Relaxed structures: Cmcm NaAlF4(010) on F-43m ScNiBi(110)

3 cells of NaAlF4(010) on 2 of ScNiBi(110), with [10-1] along [001]; the film is strained by −0.8% and −3.0% in the plane and +1.5% along its normal. The learned potential PET-MAD placed the film on the substrate, for up to three pairs of terminations. DFT then relaxed up to 6 Å on each side of the interface, with the rest of the substrate held and the rest of the film rigid, and the same atoms of each slab alone.

The interface (18 Al, 22 Bi, 72 F, 18 Na, 22 Ni and 22 Sc atoms), relaxed in r2SCAN+rVV10:
174
Lattice="0 6.1952 0 -8.7614 0 0 0 0 60.48" pbc="T T F"
Bi -8.761 3.163 7.809
Bi -4.38 3.163 7.809
Sc -4.384 0.108 8.116
Sc -0.003 0.108 8.116
Ni -6.57 1.647 8.187
Ni -2.189 1.647 8.187
Sc -6.569 3.093 10.133
Sc -2.188 3.093 10.133
Ni -4.38 4.637 10.177
Ni 0 4.637 10.177
Bi -6.574 6.178 10.214
Bi -2.193 6.178 10.214
Sc -4.381 0.001 12.379
Sc 0 0.001 12.379
Ni -6.57 1.552 12.385
Ni -2.189 1.552 12.385
Bi -4.381 3.099 12.366
Bi 0 3.099 12.366
Bi -6.571 0 14.55
Bi -2.19 0 14.55
Sc -6.571 3.098 14.55
Sc -2.19 3.098 14.55
Ni -4.381 4.646 14.55
Ni 0 4.646 14.55
Sc -4.381 0 16.741
Sc 0 0 16.741
Ni -6.571 1.549 16.741
Ni -2.19 1.549 16.741
Bi -4.381 3.098 16.741
Bi 0 3.098 16.741
Bi -6.571 0 18.931
Bi -2.19 0 18.931
Sc -6.571 3.098 18.931
Sc -2.19 3.098 18.931
Ni -4.381 4.646 18.931
Ni 0 4.646 18.931
Sc -4.381 0 21.122
Sc 0 0 21.122
Ni -6.571 1.549 21.122
Ni -2.19 1.549 21.122
Bi -4.381 3.098 21.122
Bi 0 3.098 21.122
Bi -6.571 0 23.312
Bi -2.19 0 23.312
Sc -6.571 3.098 23.312
Sc -2.19 3.098 23.312
Ni -4.381 4.646 23.312
Ni 0 4.646 23.312
Sc -4.387 0.023 25.503
Sc 0 0.022 25.505
Ni -6.573 1.547 25.493
Ni -2.192 1.55 25.487
Bi -4.381 3.112 25.493
Bi -0.003 3.11 25.493
Sc -6.571 3.093 27.665
Sc -2.194 3.1 27.678
Ni -4.389 4.701 27.653
Ni -0.006 4.7 27.655
Bi -6.574 6.158 27.698
Bi -2.2 6.166 27.679
Ni -6.573 1.564 29.716
Ni -2.191 1.63 29.665
Sc -0.044 0.078 29.917
Sc -4.358 0.155 29.932
Bi -8.715 3.172 29.869
Bi -4.411 3.186 29.869
F -0.155 0.009 32.361
F -4.342 0.154 32.368
Na -6.63 0.115 32.516
Na -0.849 2.194 32.602
F -2.989 2.175 32.709
Na -3.755 4.195 32.683
F -1.601 4.244 32.697
F -7.448 2.118 32.79
F -5.93 4.258 32.76
Al -3.742 1.117 33.818
Al -0.809 5.275 33.807
F -2.254 0.129 33.92
F -5.246 2.062 33.896
Al -6.671 3.19 33.897
F -8.101 4.292 33.943
F -4.492 -0.001 35.032
F -0.041 0.183 35.034
F -3.089 2.153 35.202
F -5.9 4.151 35.228
F -1.522 4.26 35.191
F -7.395 2.236 35.251
F -6.661 0.089 36.36
Al -8.124 1.135 36.448
F -0.85 2.13 36.393
Al -2.283 3.196 36.448
F -3.713 4.262 36.42
Al -5.198 5.25 36.45
F -4.494 0.065 37.724
F -0.07 0.127 37.724
F -7.414 2.131 37.724
F -2.99 2.192 37.724
F -1.573 4.196 37.724
F -5.911 4.257 37.724
Na -2.281 0.097 38.12
Na -5.202 2.162 38.12
Na -8.122 4.227 38.12
Na -8.123 1.129 39.696
Na -2.282 3.194 39.696
Na -5.202 5.259 39.696
F -1.572 1.098 40.094
F -5.911 1.16 40.092
F -4.493 3.163 40.094
F -0.07 3.225 40.092
F -7.413 5.228 40.094
F -2.99 5.29 40.092
Al -2.283 0.096 41.367
F -3.744 1.128 41.417
Al -5.204 2.161 41.367
F -6.664 3.193 41.417
Al -8.124 4.226 41.367
F -0.823 5.258 41.417
F -5.934 1.128 42.655
F -1.554 1.128 42.656
F -4.474 3.194 42.656
F -0.093 3.193 42.655
F -7.394 5.259 42.656
F -3.013 5.258 42.655
Al -6.664 0.097 43.943
F -8.125 1.128 43.893
Al -0.823 2.162 43.943
F -2.284 3.193 43.893
Al -3.743 4.227 43.943
F -5.204 5.258 43.893
F -5.954 1.098 45.218
F -1.53 1.159 45.218
F -4.45 3.224 45.218
F -0.113 3.163 45.218
F -3.033 5.228 45.218
F -7.371 5.29 45.218
Na -3.741 1.129 45.614
Na -6.662 3.194 45.614
Na -0.821 5.259 45.614
Na -6.663 0.096 47.19
Na -0.822 2.161 47.19
Na -3.742 4.226 47.19
F -4.45 0.127 47.586
F -0.112 0.065 47.588
F -3.033 2.13 47.588
F -7.371 2.192 47.586
F -5.953 4.195 47.588
F -1.53 4.257 47.586
F -2.282 0.095 48.912
Al -3.743 1.127 48.859
F -5.202 2.161 48.912
Al -6.663 3.192 48.859
F -8.123 4.226 48.912
Al -0.822 5.257 48.859
F -4.479 0.086 50.142
F -7.399 2.151 50.142
F -1.559 4.216 50.142
F -0.097 0.088 50.161
F -3.018 2.153 50.161
F -5.938 4.218 50.161
F -6.665 0.09 51.385
F -0.825 2.155 51.385
F -3.745 4.22 51.385
Al -8.121 1.129 51.467
Al -2.28 3.194 51.467
Al -5.2 5.26 51.467
F -4.475 0.091 52.685
F -0.072 0.121 52.707
F -7.395 2.156 52.685
F -2.993 2.186 52.707
F -1.554 4.221 52.685
F -5.913 4.251 52.707
Na -2.275 0.106 52.754
Na -5.195 2.171 52.754
Na -8.116 4.236 52.754

The strained slab of Cmcm NaAlF4(010) alone (18 Al, 72 F and 18 Na atoms), relaxed in r2SCAN+rVV10:
108
Lattice="0 6.1952 0 -8.7614 0 0 0 0 33.6" pbc="T T F"
Na -6.663 0.126 6.689
F -4.46 0.144 6.739
F -7.38 2.209 6.74
Na -0.822 2.191 6.687
Na -3.742 4.257 6.689
F -1.538 4.274 6.739
F -0.103 0.111 6.778
F -3.023 2.176 6.778
F -5.943 4.241 6.778
Al -3.752 1.145 7.987
Al -6.672 3.21 7.988
Al -0.831 5.275 7.987
F -2.297 0.106 8.069
F -5.216 2.171 8.07
F -8.136 4.238 8.069
F -4.492 0.096 9.287
F -0.112 0.096 9.318
F -7.414 2.161 9.287
F -3.033 2.161 9.318
F -5.953 4.227 9.318
F -1.572 4.226 9.288
F -6.673 0.111 10.545
F -0.832 2.177 10.545
F -3.753 4.242 10.544
Al -8.135 1.141 10.596
Al -2.294 3.206 10.596
Al -5.215 5.271 10.596
F -4.505 0.079 11.869
F -0.082 0.141 11.87
F -7.426 2.144 11.869
F -3.002 2.206 11.87
F -1.585 4.209 11.869
F -5.922 4.271 11.87
Na -2.293 0.11 12.266
Na -5.213 2.175 12.266
Na -8.134 4.24 12.266
Na -8.135 1.143 13.841
Na -2.294 3.208 13.841
Na -5.214 5.273 13.841
F -1.584 1.111 14.239
F -5.922 1.173 14.238
F -4.505 3.176 14.239
F -0.081 3.239 14.238
F -7.425 5.242 14.239
F -3.002 5.304 14.238
Al -2.295 0.11 15.513
Al -5.215 2.175 15.513
Al -8.136 4.24 15.513
F -3.756 1.142 15.563
F -6.676 3.207 15.563
F -0.835 5.272 15.563
F -5.945 1.142 16.801
F -1.565 1.142 16.802
F -4.486 3.207 16.802
F -0.104 3.207 16.801
F -7.406 5.272 16.802
F -3.025 5.272 16.801
F -8.136 1.142 18.038
F -2.296 3.207 18.038
F -5.216 5.272 18.038
Al -6.676 0.111 18.089
Al -0.835 2.176 18.089
Al -3.755 4.241 18.089
F -5.966 1.112 19.363
F -1.542 1.173 19.364
F -4.462 3.238 19.364
F -0.125 3.177 19.363
F -3.045 5.242 19.363
F -7.383 5.303 19.364
Na -3.753 1.143 19.76
Na -6.674 3.208 19.76
Na -0.833 5.273 19.76
Na -6.674 0.11 21.336
Na -0.834 2.175 21.336
Na -3.754 4.24 21.336
F -4.462 0.141 21.732
F -0.124 0.079 21.733
F -3.044 2.144 21.733
F -7.383 2.206 21.732
F -5.965 4.209 21.733
F -1.542 4.271 21.732
Al -3.754 1.141 23.005
Al -6.675 3.206 23.005
Al -0.834 5.271 23.005
F -2.294 0.109 23.058
F -5.214 2.174 23.058
F -8.135 4.239 23.058
F -4.491 0.1 24.288
F -0.109 0.101 24.307
F -7.411 2.165 24.288
F -3.029 2.166 24.307
F -5.95 4.231 24.307
F -1.57 4.23 24.288
F -6.677 0.104 25.531
F -0.836 2.169 25.531
F -3.757 4.234 25.531
Al -8.133 1.143 25.613
Al -2.292 3.208 25.613
Al -5.212 5.273 25.613
F -4.486 0.104 26.83
F -7.407 2.17 26.83
F -1.566 4.235 26.83
Na -2.287 0.119 26.899
F -0.084 0.135 26.853
Na -5.207 2.184 26.899
F -3.004 2.2 26.853
Na -8.128 4.25 26.899
F -5.925 4.265 26.853
